Relaxed point defects in AsSb2Ga3 (Cmc21)

Each is one defect in a periodic cell, named by the atoms that it adds and removes. Nearby atoms may have rearranged, and its site needn't be the most stable one. Unless it was free, the lattice is the bulk crystal's, which may come from another functional.

Ga in place of one As atom (As15Ga49Sb32, charge -2), relaxed in r2SCAN+rVV10:
96
Lattice="0 -14.5142 0 -12.5753 -7.2571 0 0 -7.2571 -13.8314" pbc="T T T"
Ga -6.282 -24.295 -13.701
Ga -6.297 -17.038 -13.701
Ga -0.002 -13.416 -13.702
Ga -0.002 -20.724 -13.634
Ga 0 -6.094 -11.25
Sb -10.474 -24.195 -11.215
As -12.574 -20.631 -11.221
Sb -8.357 -20.544 -11.241
Sb -4.237 -20.525 -11.221
As -6.297 -16.981 -11.222
Sb -10.543 -16.935 -11.219
Sb -2.098 -16.935 -11.217
Sb -8.335 -13.267 -11.221
Sb -4.218 -13.285 -11.242
As -6.273 -9.724 -11.223
Sb -2.026 -9.677 -11.219
Ga -1.924 -19.471 -10.462
Ga -8.293 -15.791 -10.453
Ga -10.647 -12.216 -10.462
Ga -4.274 -8.534 -10.453
Ga -8.258 -23.039 -10.444
Ga -10.587 -19.435 -10.435
Ga -4.311 -15.78 -10.446
Ga -1.984 -12.176 -10.437
Ga -12.572 -22.899 -10.271
Ga -6.302 -19.238 -10.26
Ga -6.268 -11.981 -10.258
Ga -12.57 -15.503 -10.242
Sb -8.349 -22.98 -7.793
Sb -10.509 -19.349 -7.784
As -6.287 -19.286 -7.772
Sb -2.083 -19.345 -7.803
As -12.574 -15.684 -7.757
Sb -8.358 -15.713 -7.795
Sb -4.226 -15.721 -7.794
As 0.001 -15.67 -7.776
Sb -10.494 -12.088 -7.802
Sb -2.066 -12.093 -7.785
As -6.286 -12.03 -7.771
Sb -4.215 -8.456 -7.795
Ga -10.587 -24.118 -6.966
Ga -8.27 -20.477 -6.968
Ga -4.296 -20.464 -6.955
Ga -1.99 -16.861 -6.968
Ga -10.595 -16.84 -6.952
Ga -8.282 -13.207 -6.956
Ga -4.307 -13.219 -6.967
Ga -1.98 -9.584 -6.954
Ga -6.296 -17.028 -6.797
Ga -0.001 -13.414 -6.792
Ga -6.279 -9.771 -6.796
Ga -0.002 -6.148 -6.819
Sb -8.351 -20.562 -4.33
As -6.283 -16.988 -4.31
Sb -10.504 -16.934 -4.319
Sb -2.072 -16.93 -4.334
As 0 -13.358 -4.315
Sb -8.35 -13.308 -4.314
Sb -4.222 -13.303 -4.328
Sb -10.503 -9.67 -4.332
As -6.291 -9.731 -4.31
Sb -2.07 -9.677 -4.321
As 0.001 -6.108 -4.324
Sb -4.224 -6.049 -4.313
Ga -10.58 -19.432 -3.496
Ga -8.268 -15.81 -3.489
Ga -4.298 -15.803 -3.488
Ga -10.594 -12.177 -3.505
Ga -1.992 -12.173 -3.495
Ga -4.303 -8.553 -3.49
Ga -8.273 -8.547 -3.487
Ga -1.977 -4.92 -3.503
Ga 0.001 -15.631 -3.354
Ga -6.287 -19.246 -3.332
Ga -12.574 -15.617 -3.327
Ga -6.285 -11.988 -3.332
Sb -10.538 -19.378 -0.878
Sb -8.359 -15.734 -0.851
Sb -10.512 -12.094 -0.865
Sb -2.039 -12.122 -0.878
As -6.284 -12.036 -0.855
Sb -4.218 -8.478 -0.853
As -6.294 -4.779 -0.855
Sb -2.066 -4.838 -0.863
As -0.001 -1.155 -0.908
Sb -4.213 -15.718 -0.847
Sb -8.365 -8.462 -0.846
As 0 -8.418 -0.844
Ga -8.273 -13.22 -0.051
Ga -4.308 -5.964 -0.051
Ga -10.597 -16.879 -0.026
Ga -4.289 -13.202 -0.03
Ga -10.616 -9.588 -0.031
Ga -1.982 -9.622 -0.028
Ga -8.292 -5.945 -0.03
Ga -1.963 -2.33 -0.032
